Relaxed structures: Fm-3m TiN(100) on R-3c NaNO3(11-20)

10 cells of TiN(100) on 2 of NaNO3(11-20), with [01-1] along [1-10-1]; the film is strained by +4.3% and −0.7% in the plane and −0.4% along its normal. The learned potential PET-MAD placed the film on the substrate, for up to three pairs of terminations. DFT then relaxed up to 6 Å on each side of the interface, with the rest of the substrate held and the rest of the film rigid, and the same atoms of each slab alone.

The interface (92 N, 32 Na, 96 O and 60 Ti atoms), relaxed in r2SCAN+rVV10:
280
Lattice="6.0618 0 0 -2.3005 15.3042 0 0 0 46.08" pbc="T T F"
O 2.296 5.732 6.895
O -1.885 13.384 6.895
O 1.5 1.404 7.238
O 3.38 9.056 7.238
O -0.156 2.778 7.335
O 1.725 10.43 7.335
N 0.651 2.022 7.903
N 2.531 9.675 7.903
Na 3.954 3.785 7.996
N 1.8 5.742 8.037
Na -0.227 11.437 7.996
N 3.681 13.394 8.037
Na 3.179 0.076 8.076
Na -1.003 7.728 8.076
O 1.034 6.685 8.425
O 2.915 14.337 8.425
O 2.064 4.812 8.855
O 3.945 12.464 8.855
O 0.615 1.895 9.167
O 2.496 9.547 9.167
O 3.649 1.929 9.319
O -0.532 9.581 9.319
O 5.008 4.819 9.837
O 3.985 6.721 9.846
O 0.826 12.471 9.837
O -0.196 14.373 9.846
Na 0.031 0.005 10.473
Na 0.953 3.78 10.549
N 4.484 5.752 10.467
Na 1.912 7.658 10.473
Na 2.833 11.432 10.549
N 0.303 13.404 10.467
N 3.575 1.906 10.569
N -0.606 9.558 10.569
O 4.067 0.94 11.198
O 3.03 2.841 11.18
O -0.114 8.592 11.198
O -1.151 10.493 11.18
O 4.452 5.738 11.716
O 0.271 13.39 11.716
O 1.415 5.738 11.825
O 3.295 13.39 11.825
O 0.993 0.957 12.44
O -0.052 2.869 12.44
O 2.873 8.609 12.44
O 1.828 10.521 12.44
Na 3.031 0 13.069
N 0.47 1.913 13.069
Na 3.971 3.826 13.069
N 1.41 5.739 13.069
Na -1.15 7.652 13.069
N 2.351 9.565 13.069
Na -0.21 11.478 13.069
N 3.291 13.391 13.069
O 1.933 4.783 13.698
O 0.888 6.695 13.698
O 3.814 12.435 13.698
O 2.769 14.347 13.698
O 0.47 1.913 14.328
O 3.501 1.913 14.328
O -0.68 9.565 14.328
O 2.351 9.565 14.328
O 4.964 4.783 14.957
O 3.919 6.695 14.957
O 0.783 12.435 14.957
O -0.262 14.347 14.957
Na 0 0 15.587
N 3.501 1.913 15.587
Na 0.94 3.826 15.587
N 4.441 5.739 15.587
Na 1.881 7.652 15.587
N -0.68 9.565 15.587
Na 2.821 11.478 15.587
N 0.26 13.391 15.587
O 4.024 0.957 16.216
O 2.979 2.869 16.216
O -0.158 8.609 16.216
O -1.203 10.521 16.216
O 1.41 5.739 16.846
O 4.441 5.739 16.845
O 0.26 13.391 16.845
O 3.291 13.391 16.846
O 0.993 0.957 17.475
O -0.052 2.869 17.475
O 2.873 8.609 17.475
O 1.828 10.521 17.475
Na 3.031 0 18.104
N 0.47 1.913 18.104
Na 3.971 3.826 18.104
N 1.41 5.739 18.104
Na -1.15 7.652 18.104
N 2.351 9.565 18.104
Na -0.21 11.478 18.104
N 3.291 13.391 18.104
O 1.933 4.783 18.733
O 0.888 6.695 18.733
O 3.814 12.435 18.733
O 2.769 14.347 18.733
O 0.47 1.913 19.362
O 3.501 1.913 19.363
O -0.68 9.565 19.363
O 2.351 9.565 19.362
O 4.964 4.783 19.992
O 3.919 6.695 19.992
O 0.783 12.435 19.992
O -0.262 14.347 19.992
Na 0 0 20.621
N 3.501 1.913 20.621
Na 0.94 3.826 20.621
N 4.441 5.739 20.621
Na 1.881 7.652 20.621
N -0.68 9.565 20.621
Na 2.821 11.478 20.621
N 0.26 13.391 20.621
O 4.024 0.948 21.219
O -1.186 10.534 21.24
O 3 2.859 21.259
O -0.188 8.61 21.256
O 1.361 5.77 21.82
O 4.417 5.725 21.872
O 0.253 13.399 21.871
O 3.275 13.449 21.942
O -0.254 2.754 22.325
O 1.038 1.012 22.389
O 2.759 8.675 22.666
O 1.942 10.67 22.652
Na 3.144 0.109 23.049
N 0.347 1.875 22.977
N 1.112 5.557 23.025
Na -0.124 11.389 23.19
N 3.433 13.487 23.177
Na 3.865 3.853 23.293
Na 4.625 7.572 23.346
N 2.438 9.709 23.294
O 1.48 4.484 23.55
O 0.505 6.41 23.707
O 4.074 12.577 23.76
O 2.951 14.426 23.849
O 0.231 1.842 24.215
O 2.609 9.786 24.526
O 3.356 1.994 24.602
O -0.557 9.412 24.566
O 0.138 14.608 24.937
O 3.115 6.525 25.267
O 0.892 12.596 25.313
N 3.117 5.299 25.402
N 0.096 13.522 25.544
Na 0.342 0.154 25.75
Na 0.721 3.401 25.712
Na 3.249 11.797 25.715
N 3.385 1.8 25.834
N -0.708 9.386 25.807
Na 0.695 6.501 25.96
O 4.495 1.595 26.433
O 2.348 4.87 26.361
O -0.692 8.268 26.411
O -0.889 10.48 26.427
O -0.832 13.383 26.424
O 2.278 1.761 26.483
O 5.304 4.827 26.495
Ti 5.169 4.76 28.188
N 0.299 0.117 28.463
N 0.493 3.183 28.507
N 0.673 6.327 28.522
N 3.873 12.347 28.535
N 3.339 0.079 28.561
Ti 1.908 1.619 28.579
Ti 4.902 1.681 28.578
N 3.54 3.243 28.576
Ti 2.183 4.803 28.553
N 3.675 6.307 28.552
Ti -0.823 7.835 28.605
N 0.797 9.343 28.574
N 3.746 9.327 28.587
Ti -0.727 10.805 28.603
N 0.911 12.369 28.559
Ti -0.543 13.856 28.604
Ti 2.235 7.843 28.701
Ti 2.304 10.84 28.73
Ti 2.476 13.913 28.7
Ti 0.337 0.166 30.624
N 1.909 1.687 30.601
N 4.947 1.678 30.603
Ti 0.47 3.227 30.596
Ti 3.553 3.255 30.621
N 2.084 4.749 30.592
N 5.116 4.739 30.615
Ti 0.592 6.228 30.631
Ti 3.709 6.236 30.646
N -0.817 7.789 30.628
N 2.216 7.798 30.638
N -0.694 10.851 30.638
N -0.549 13.919 30.619
N 2.487 13.914 30.639
Ti 3.325 0.15 30.65
Ti 0.726 9.327 30.68
Ti 3.824 9.333 30.686
N 2.339 10.854 30.664
Ti 0.846 12.363 30.677
Ti 3.957 12.38 30.667
N 0.321 0.153 32.743
Ti 1.912 1.668 32.694
Ti 4.948 1.695 32.699
N 0.478 3.216 32.735
N 3.51 3.214 32.744
Ti 2.062 4.727 32.698
N 0.625 6.26 32.745
Ti -0.822 7.791 32.713
Ti 2.207 7.787 32.723
Ti -0.684 10.853 32.721
Ti 2.342 10.858 32.736
Ti -0.547 13.916 32.712
Ti 2.505 13.949 32.719
N 3.355 0.152 32.753
Ti 5.116 4.749 32.752
N 3.656 6.262 32.751
N 0.765 9.323 32.768
N 3.791 9.326 32.77
N 0.908 12.394 32.764
N 3.931 12.393 32.76
Ti 0.324 0.148 34.847
Ti 3.355 0.148 34.847
N 1.917 1.679 34.82
N 4.948 1.679 34.82
Ti 0.471 3.209 34.847
Ti 3.502 3.209 34.847
N 2.063 4.74 34.82
N 5.094 4.74 34.82
Ti 0.617 6.27 34.847
Ti 3.648 6.27 34.847
N -0.822 7.801 34.82
N 2.209 7.801 34.82
Ti 0.763 9.331 34.847
Ti 3.794 9.331 34.847
N -0.676 10.862 34.82
N 2.355 10.862 34.82
Ti 0.909 12.392 34.847
Ti 3.94 12.392 34.847
N -0.53 13.923 34.82
N 2.501 13.923 34.82
N 0.329 0.149 36.937
N 3.36 0.149 36.937
Ti 1.915 1.679 36.917
Ti 4.946 1.679 36.917
N 0.475 3.21 36.937
N 3.506 3.21 36.937
Ti 2.061 4.74 36.917
Ti 5.092 4.74 36.917
N 0.621 6.271 36.937
N 3.652 6.271 36.937
Ti -0.824 7.801 36.917
Ti 2.207 7.801 36.917
N 0.767 9.332 36.937
N 3.798 9.332 36.937
Ti -0.677 10.862 36.917
Ti 2.353 10.862 36.917
N 0.913 12.392 36.937
N 3.944 12.392 36.937
Ti -0.531 13.923 36.917
Ti 2.5 13.923 36.917
Ti 0.328 0.148 38.902
Ti 3.359 0.148 38.902
Ti 0.474 3.209 38.902
Ti 3.505 3.209 38.902
Ti 0.62 6.27 38.902
Ti 3.651 6.27 38.902
Ti 0.766 9.331 38.902
Ti 3.797 9.331 38.902
Ti 0.912 12.391 38.902
Ti 3.943 12.391 38.902
N 1.92 1.682 39.068
N 4.951 1.682 39.068
N 2.066 4.743 39.068
N 5.097 4.743 39.068
N -0.819 7.803 39.068
N 2.212 7.803 39.068
N -0.672 10.864 39.068
N 2.358 10.864 39.068
N -0.526 13.925 39.068
N 2.505 13.925 39.068

The strained slab of Fm-3m TiN(100) alone (60 N and 60 Ti atoms), relaxed in r2SCAN+rVV10:
120
Lattice="6.0618 0 0 -2.3005 15.3042 0 0 0 24" pbc="T T F"
N 0.297 0.238 6.721
N 3.329 0.238 6.721
N 0.443 3.299 6.721
N 3.474 3.299 6.721
N 0.589 6.36 6.721
N 3.62 6.36 6.721
N 0.736 9.421 6.721
N 3.766 9.421 6.721
N 0.882 12.482 6.721
N 3.912 12.482 6.721
Ti 1.885 1.768 6.883
Ti 4.915 1.768 6.883
Ti 2.032 4.829 6.883
Ti 5.062 4.829 6.883
Ti -0.854 7.89 6.883
Ti 2.177 7.89 6.883
Ti -0.708 10.951 6.883
Ti 2.323 10.951 6.883
Ti -0.561 14.012 6.883
Ti 2.47 14.012 6.883
N 1.885 1.768 8.845
N 4.917 1.769 8.844
N 2.032 4.83 8.844
N 5.062 4.829 8.844
N -0.853 7.891 8.844
N 2.177 7.89 8.844
N -0.708 10.951 8.844
N 2.324 10.952 8.844
N -0.561 14.013 8.845
N 2.47 14.011 8.844
Ti 0.297 0.239 8.877
Ti 3.328 0.238 8.878
Ti 0.444 3.3 8.877
Ti 3.473 3.299 8.877
Ti 0.588 6.359 8.877
Ti 3.62 6.361 8.878
Ti 0.735 9.421 8.877
Ti 3.766 9.421 8.878
Ti 0.879 12.481 8.877
Ti 3.914 12.483 8.877
Ti 1.886 1.768 10.928
Ti 4.916 1.769 10.928
Ti 2.031 4.829 10.928
Ti 5.063 4.831 10.928
Ti -0.854 7.89 10.928
Ti 2.178 7.89 10.928
Ti -0.707 10.952 10.928
Ti 2.323 10.95 10.928
Ti -0.562 14.012 10.928
Ti 2.47 14.012 10.928
N 0.297 0.239 10.976
N 3.328 0.238 10.976
N 0.443 3.299 10.976
N 3.475 3.3 10.976
N 0.59 6.36 10.976
N 3.62 6.36 10.976
N 0.735 9.42 10.976
N 3.766 9.421 10.976
N 0.882 12.482 10.976
N 3.912 12.481 10.976
N 1.887 1.769 13.038
N 4.918 1.769 13.038
N 2.034 4.83 13.038
N 5.065 4.83 13.038
N -0.851 7.891 13.038
N 2.18 7.891 13.038
N -0.705 10.952 13.038
N 2.326 10.952 13.038
N -0.559 14.013 13.038
N 2.472 14.013 13.038
Ti 0.295 0.238 13.064
Ti 3.326 0.238 13.064
Ti 0.441 3.299 13.064
Ti 3.472 3.299 13.064
Ti 0.588 6.36 13.064
Ti 3.618 6.36 13.064
Ti 0.734 9.421 13.064
Ti 3.765 9.421 13.064
Ti 0.88 12.482 13.064
Ti 3.911 12.482 13.064
Ti 1.886 1.769 15.134
Ti 4.917 1.769 15.134
Ti 2.032 4.83 15.134
Ti 5.063 4.83 15.134
Ti -0.853 7.891 15.134
Ti 2.178 7.891 15.134
Ti -0.707 10.952 15.134
Ti 2.324 10.952 15.134
Ti -0.561 14.013 15.134
Ti 2.47 14.013 15.134
N 0.3 0.239 15.155
N 3.331 0.239 15.155
N 0.446 3.3 15.155
N 3.477 3.3 15.155
N 0.592 6.361 15.155
N 3.623 6.361 15.155
N 0.738 9.422 15.155
N 3.769 9.422 15.155
N 0.884 12.482 15.155
N 3.915 12.482 15.155
Ti 0.299 0.238 17.119
Ti 3.33 0.238 17.119
Ti 0.445 3.299 17.119
Ti 3.476 3.299 17.119
Ti 0.591 6.36 17.119
Ti 3.622 6.36 17.119
Ti 0.737 9.421 17.119
Ti 3.768 9.421 17.119
Ti 0.883 12.481 17.119
Ti 3.914 12.481 17.119
N 1.891 1.772 17.286
N 4.922 1.772 17.286
N 2.037 4.833 17.286
N 5.068 4.833 17.286
N -0.848 7.894 17.286
N 2.183 7.894 17.286
N -0.702 10.954 17.286
N 2.329 10.954 17.286
N -0.556 14.015 17.286
N 2.475 14.015 17.286
